Relaxed point defects in ZnNb10Al4 (P42/mnm)

Each is one defect in a periodic cell, named by the atoms that it adds and removes. Nearby atoms may have rearranged, and its site needn't be the most stable one. Unless it was free, the lattice is the bulk crystal's, which may come from another functional.

One Nb vacancy (Al16Nb39Zn4), relaxed in r2SCAN:
59
Lattice="0 0 10.3326 0 -9.9214 -5.1663 9.9214 0 5.1663" pbc="T T T"
Nb 1.767 -8.155 -1.46
Zn 0.008 -9.914 0.008
Al 7.348 -9.269 -0.002
Nb 4.592 -8.626 -0.007
Nb 3.915 -6.006 -0.029
Nb 1.295 -5.33 -0.007
Al 0.652 -2.573 -0.002
Nb 1.8 -8.122 1.315
Nb 6.756 -6.763 1.261
Nb 3.158 -3.166 1.261
Nb 6.229 -9.563 2.594
Nb 8.888 -8.896 2.607
Al 4.296 -7.522 2.588
Nb 9.565 -6.245 2.585
Al 2.399 -5.626 2.588
Zn 4.965 -4.956 2.569
Al 7.528 -4.312 2.58
Nb 0.359 -3.692 2.594
Al 5.609 -2.394 2.58
Nb 1.025 -1.033 2.607
Nb 3.676 -0.357 2.585
Nb 6.776 -6.778 3.888
Nb 3.144 -3.145 3.888
Nb 8.103 -1.818 3.854
Nb 1.853 -8.069 4.005
Nb 3.976 -5.945 5.136
Al 7.364 -9.267 5.171
Nb 4.638 -8.634 5.158
Al 9.294 -7.369 5.159
Nb 1.288 -5.283 5.158
Nb 8.662 -4.633 5.161
Nb 5.975 -3.947 5.174
Al 0.654 -2.558 5.171
Nb 5.288 -1.259 5.161
Al 2.553 -0.627 5.159
Zn 9.918 -0.003 5.175
Nb 6.79 -6.759 6.447
Nb 3.162 -3.131 6.447
Nb 8.111 -1.81 6.456
Nb 6.215 -9.573 7.748
Al 4.318 -7.509 7.741
Al 2.413 -5.603 7.741
Zn 4.972 -4.949 7.746
Al 7.541 -4.307 7.746
Nb 0.348 -3.706 7.748
Al 5.615 -2.381 7.746
Nb 8.919 -8.888 7.771
Nb 9.598 -6.262 7.758
Nb 1.033 -1.002 7.771
Nb 3.659 -0.324 7.758
Nb 8.126 -1.795 9.016
Nb 6.771 -6.762 9.056
Nb 3.159 -3.15 9.056
Al 9.265 -7.371 10.341
Nb 8.669 -4.62 10.327
Nb 5.992 -3.929 10.327
Nb 5.301 -1.252 10.327
Al 2.551 -0.657 10.341
Nb 8.117 -1.804 11.642

One Zn vacancy (Al16Nb40Zn3), relaxed in r2SCAN:
59
Lattice="0 0 10.3326 0 -9.9214 -5.1663 9.9214 0 5.1663" pbc="T T T"
Nb 1.814 -8.108 -1.315
Al 7.411 -9.299 0
Nb 4.628 -8.65 0
Nb 3.935 -5.986 0
Nb 1.272 -5.293 0
Al 0.623 -2.51 0
Nb 1.814 -8.108 1.315
Nb 6.78 -6.78 1.269
Nb 3.142 -3.142 1.269
Nb 6.24 -9.586 2.579
Nb 8.912 -8.912 2.601
Al 4.319 -7.522 2.581
Nb 9.586 -6.24 2.579
Al 2.4 -5.603 2.581
Zn 4.961 -4.961 2.582
Al 7.522 -4.319 2.581
Nb 0.336 -3.681 2.579
Al 5.603 -2.4 2.581
Nb 1.01 -1.01 2.601
Nb 3.681 -0.336 2.579
Nb 1.84 -8.082 3.865
Nb 6.774 -6.774 3.891
Nb 3.148 -3.148 3.891
Nb 8.082 -1.84 3.865
Al 7.362 -9.278 5.166
Nb 4.631 -8.649 5.166
Al 9.278 -7.362 5.166
Nb 3.933 -5.988 5.166
Nb 1.272 -5.29 5.166
Nb 8.649 -4.631 5.166
Nb 5.988 -3.933 5.166
Al 0.644 -2.56 5.166
Nb 5.29 -1.272 5.166
Al 2.56 -0.644 5.166
Zn 0 0 5.166
Nb 6.774 -6.774 6.442
Nb 3.148 -3.148 6.442
Nb 1.84 -8.082 6.468
Nb 8.082 -1.84 6.468
Nb 8.912 -8.912 7.732
Nb 1.01 -1.01 7.732
Nb 6.24 -9.586 7.753
Al 4.319 -7.522 7.752
Nb 9.586 -6.24 7.753
Al 2.4 -5.603 7.752
Zn 4.961 -4.961 7.751
Al 7.522 -4.319 7.752
Nb 0.336 -3.681 7.753
Al 5.603 -2.4 7.752
Nb 3.681 -0.336 7.753
Nb 8.108 -1.814 9.017
Nb 6.78 -6.78 9.063
Nb 3.142 -3.142 9.063
Al 9.299 -7.411 10.333
Nb 8.65 -4.628 10.333
Nb 5.986 -3.935 10.333
Nb 5.293 -1.272 10.333
Al 2.51 -0.623 10.333
Nb 8.108 -1.814 11.648

One Al vacancy (Al15Nb40Zn4), relaxed in r2SCAN:
59
Lattice="0 0 10.3326 0 -9.9214 -5.1663 9.9214 0 5.1663" pbc="T T T"
Nb 1.791 -8.12 -1.303
Al 7.364 -9.276 0
Nb 4.63 -8.642 0
Nb 3.927 -5.989 0
Nb 1.258 -5.312 0
Al 0.665 -2.565 0
Zn 0.011 -0.01 0
Nb 1.791 -8.12 1.303
Nb 6.762 -6.771 1.278
Nb 3.166 -3.148 1.273
Nb 6.26 -9.56 2.596
Nb 8.915 -8.905 2.558
Al 4.299 -7.52 2.58
Nb 9.566 -6.245 2.591
Al 2.386 -5.609 2.581
Zn 4.955 -4.961 2.582
Al 7.517 -4.314 2.581
Nb 0.335 -3.686 2.583
Al 5.623 -2.394 2.581
Nb 1.025 -1.018 2.583
Nb 3.713 -0.339 2.583
Nb 8.127 -1.817 3.848
Nb 1.804 -8.121 3.854
Nb 6.746 -6.775 3.901
Nb 3.16 -3.145 3.89
Nb 4.632 -8.631 5.166
Al 9.208 -7.42 5.166
Nb 3.924 -5.982 5.166
Nb 1.265 -5.307 5.166
Nb 8.65 -4.614 5.166
Nb 5.986 -3.949 5.166
Al 0.657 -2.562 5.166
Nb 5.309 -1.267 5.166
Al 2.566 -0.643 5.166
Nb 6.746 -6.775 6.432
Nb 3.16 -3.145 6.443
Nb 1.804 -8.121 6.479
Nb 8.127 -1.817 6.485
Nb 6.26 -9.56 7.737
Nb 9.566 -6.245 7.742
Nb 0.335 -3.686 7.749
Nb 1.025 -1.018 7.75
Nb 8.915 -8.905 7.775
Al 4.299 -7.52 7.752
Al 2.386 -5.609 7.752
Zn 4.955 -4.961 7.751
Al 7.517 -4.314 7.752
Al 5.623 -2.394 7.752
Nb 3.713 -0.339 7.75
Nb 8.111 -1.811 9.038
Nb 6.762 -6.771 9.054
Nb 3.166 -3.148 9.06
Al 9.266 -7.36 10.333
Nb 8.649 -4.617 10.333
Nb 5.978 -3.937 10.333
Nb 5.346 -1.248 10.333
Al 2.593 -0.647 10.333
Zn 9.882 -0.004 10.333
Nb 8.111 -1.811 11.628
